Relaxed crystal structures

Rb2GeF6 (P63mc), relaxed in r2SCAN:
{"group": "P6_3mc", "cell": {"a": 5.929, "c": 9.619}, "sites": [["Ge", "2b", "1/3", "2/3", 0.25], ["Rb", "2b", "1/3", "2/3", 0.8672], ["Rb", "2a", 0, 0, 0.5903], ["F", "6c", 0.1873, 0.8127, 0.3543], ["F", "6c", 0.4761, 0.5239, 0.1398]]}

Rb2ThF6 (P-62m), relaxed in r2SCAN:
{"group": "P-62m", "cell": {"a": 6.854, "c": 3.836}, "sites": [["Th", "1a", 0, 0, 0], ["Rb", "2d", "1/3", "2/3", 0.5], ["F", "3f", 0.6658, 0, 0], ["F", "3g", 0.2202, 0, 0.5]]}

Rb2TlPb3F9 (P3c1), relaxed in r2SCAN:
{"group": "P3c1", "cell": {"a": 6.797, "c": 15.126}, "sites": [["Tl", "2a", 0, 0, 0.025], ["Rb", "2c", "2/3", "1/3", 0.3577], ["Rb", "2b", "1/3", "2/3", 0.6667], ["Pb", "2a", 0, 0, 0.2666], ["Pb", "2c", "2/3", "1/3", 0.6032], ["Pb", "2b", "1/3", "2/3", 0.9188], ["F", "6d", 0.4498, 0.043, 0.0057], ["F", "6d", 0.0917, 0.3952, 0.3187], ["F", "6d", 0.78, 0.7357, 0.6593]]}

Rb2TlGe3F9 (P3c1), relaxed in r2SCAN:
{"group": "P3c1", "cell": {"a": 6.926, "c": 14.567}, "sites": [["Tl", "2a", 0, 0, 0.018], ["Rb", "2c", "2/3", "1/3", 0.3766], ["Rb", "2b", "1/3", "2/3", 0.6796], ["Ge", "2a", 0, 0, 0.2801], ["Ge", "2c", "2/3", "1/3", 0.6277], ["Ge", "2b", "1/3", "2/3", 0.9311], ["F", "6d", 0.356, 0.8968, 0.0044], ["F", "6d", 0.0013, 0.2167, 0.3554], ["F", "6d", 0.6536, 0.5447, 0.7001]]}

Rb2TlGe3F9 (P3m1), relaxed in r2SCAN:
{"group": "P3m1", "cell": {"a": 6.902, "c": 7.128}, "sites": [["Tl", "1a", 0, 0, 0], ["Rb", "1c", "2/3", "1/3", 0.3151], ["Rb", "1b", "1/3", "2/3", 0.6588], ["Ge", "1a", 0, 0, 0.5069], ["Ge", "1c", "2/3", "1/3", 0.8227], ["Ge", "1b", "1/3", "2/3", 0.167], ["F", "3d", 0.1257, 0.8743, 0.3517], ["F", "3d", 0.7924, 0.2076, 0.6695], ["F", "3d", 0.4599, 0.5401, 0.015]]}

Rb2TlSn3F9 (P3c1), relaxed in r2SCAN:
{"group": "P3c1", "cell": {"a": 6.951, "c": 15.062}, "sites": [["Tl", "2a", 0, 0, 0.015], ["Rb", "2c", "2/3", "1/3", 0.3884], ["Rb", "2b", "1/3", "2/3", 0.6668], ["Sn", "2a", 0, 0, 0.2809], ["Sn", "2c", "2/3", "1/3", 0.6388], ["Sn", "2b", "1/3", "2/3", 0.9219], ["F", "6d", 0.3744, 0.9188, 0.0077], ["F", "6d", 0.007, 0.229, 0.3704], ["F", "6d", 0.6489, 0.5584, 0.7212]]}

Rb2TlPb3F9 (P31m), relaxed in PBEsol:
{"group": "P31m", "cell": {"a": 7.208, "c": 6.443}, "sites": [["Rb", "2b", "1/3", "2/3", 0], ["Tl", "1a", 0, 0, 0.017], ["Pb", "3c", 0.3324, 0, 0.5372], ["F", "1a", 0, 0, 0.4404], ["F", "2b", "1/3", "2/3", 0.4464], ["F", "3c", 0.3248, 0, 0.1837], ["F", "3c", 0.6529, 0, 0.7201]]}

Rb2TlPb3F9 (P31m), relaxed in r2SCAN:
{"group": "P31m", "cell": {"a": 7.251, "c": 6.434}, "sites": [["Rb", "2b", "1/3", "2/3", 0], ["Tl", "1a", 0, 0, 0.0211], ["Pb", "3c", 0.3326, 0, 0.5403], ["F", "1a", 0, 0, 0.4398], ["F", "2b", "1/3", "2/3", 0.4496], ["F", "3c", 0.3261, 0, 0.1877], ["F", "3c", 0.6524, 0, 0.721]]}

Rb4Tl5Bi3F18 (P3), relaxed in PBEsol:
{"group": "P3", "cell": {"a": 6.792, "c": 15.951}, "sites": [["Bi", "1a", 0, 0, 0.26], ["Bi", "1c", "2/3", "1/3", 0.5987], ["Bi", "1b", "1/3", "2/3", 0.922], ["Tl", "1a", 0, 0, 0.7705], ["Tl", "1c", "2/3", "1/3", 0.0966], ["Tl", "1b", "1/3", "2/3", 0.4235], ["Tl", "1a", 0, 0, 0.0265], ["Tl", "1a", 0, 0, 0.538], ["Rb", "1c", "2/3", "1/3", 0.3616], ["Rb", "1c", "2/3", "1/3", 0.868], ["Rb", "1b", "1/3", "2/3", 0.6819], ["Rb", "1b", "1/3", "2/3", 0.1869], ["F", "3d", 0.0645, 0.3433, 0.3146], ["F", "3d", 0.7546, 0.6909, 0.6526], ["F", "3d", 0.3974, 0.9959, -0.0096], ["F", "3d", 0.2563, 0.2238, 0.1669], ["F", "3d", 0.9342, 0.5459, 0.5103], ["F", "3d", 0.5854, 0.9052, 0.8308]]}

Rb2TlSn3F9 (P31m), relaxed in PBEsol:
{"group": "P31m", "cell": {"a": 7.172, "c": 6.312}, "sites": [["Rb", "2b", "1/3", "2/3", 0], ["Tl", "1a", 0, 0, 0.0251], ["Sn", "3c", 0.337, 0, 0.5448], ["F", "1a", 0, 0, 0.4352], ["F", "2b", "1/3", "2/3", 0.459], ["F", "3c", 0.3366, 0, 0.2069], ["F", "3c", 0.6313, 0, 0.72]]}

Rb2TlSn3F9 (Amm2), relaxed in r2SCAN:
{"group": "Amm2", "cell": {"a": 4.378, "b": 13.075, "c": 11.495}, "sites": [["Rb", "4d", 0, 0.1649, 0], ["Tl", "2a", 0, 0, 0.4881], ["Sn", "2b", 0.5, 0, 0.212], ["Sn", "4e", 0.5, 0.1639, 0.6993], ["F", "2a", 0, 0, 0.1659], ["F", "2b", 0.5, 0, 0.0328], ["F", "2b", 0.5, 0, 0.6358], ["F", "4d", 0, 0.1579, 0.653], ["F", "4e", 0.5, 0.1678, 0.1667], ["F", "4e", 0.5, 0.1766, 0.5223]]}

Rb2TlPb3F9 (Amm2), relaxed in r2SCAN:
{"group": "Amm2", "cell": {"a": 4.705, "b": 13.676, "c": 10.246}, "sites": [["Rb", "4d", 0, 0.1657, 0], ["Tl", "2a", 0, 0, 0.4975], ["Pb", "2b", 0.5, 0, 0.2105], ["Pb", "4e", 0.5, 0.166, 0.702], ["F", "2a", 0, 0, 0.1653], ["F", "2b", 0.5, 0, -0.0039], ["F", "2b", 0.5, 0, 0.631], ["F", "4d", 0, 0.1553, 0.6644], ["F", "4e", 0.5, 0.1673, 0.1563], ["F", "4e", 0.5, 0.1764, 0.4911]]}

Rb2TlSn3F9 (Amm2), relaxed in PBEsol:
{"group": "Amm2", "cell": {"a": 4.427, "b": 13.198, "c": 11.176}, "sites": [["Rb", "4d", 0, 0.1643, 0], ["Tl", "2a", 0, 0, 0.4835], ["Sn", "2b", 0.5, 0, 0.2118], ["Sn", "4e", 0.5, 0.1638, 0.6946], ["F", "2a", 0, 0, 0.1676], ["F", "2b", 0.5, 0, 0.0266], ["F", "2b", 0.5, 0, 0.6285], ["F", "4d", 0, 0.1573, 0.6509], ["F", "4e", 0.5, 0.1674, 0.1685], ["F", "4e", 0.5, 0.1801, 0.5124]]}

Rb2TlSn3F9 (Pm), relaxed in r2SCAN:
{"group": "Pm", "cell": {"a": 18.29, "b": 4.378, "c": 4.367, "beta": 69.45}, "sites": [["Tl", "1a", 0.012, 0, 0.04], ["Rb", "1a", 0.3538, 0, 0.0879], ["Rb", "1a", 0.6934, 0, 0.0942], ["Sn", "1b", 0.1527, 0.5, 0.3455], ["Sn", "1b", 0.4929, 0.5, 0.3826], ["Sn", "1b", 0.8326, 0.5, 0.3889], ["F", "1b", 0.0339, 0.5, 0.5367], ["F", "1b", 0.373, 0.5, 0.558], ["F", "1b", 0.7124, 0.5, 0.5587], ["F", "1b", 0.1207, 0.5, -0.0948], ["F", "1b", 0.4613, 0.5, -0.0715], ["F", "1b", 0.8014, 0.5, -0.0723], ["F", "1a", 0.122, 0, 0.3805], ["F", "1a", 0.4626, 0, 0.4279], ["F", "1a", 0.8022, 0, 0.4359]]}

RbTlF4 (Pbcm), relaxed in r2SCAN:
{"group": "Pbcm", "cell": {"a": 6.226, "b": 8.296, "c": 8.43}, "sites": [["Rb", "4d", 0.484, 0.1893, 0.25], ["Tl", "4a", 0, 0, 0], ["F", "4c", 0.1417, 0.25, 0], ["F", "4d", 0.1133, 0.5257, 0.25], ["F", "8e", 0.3017, 0.5772, 0.5671]]}
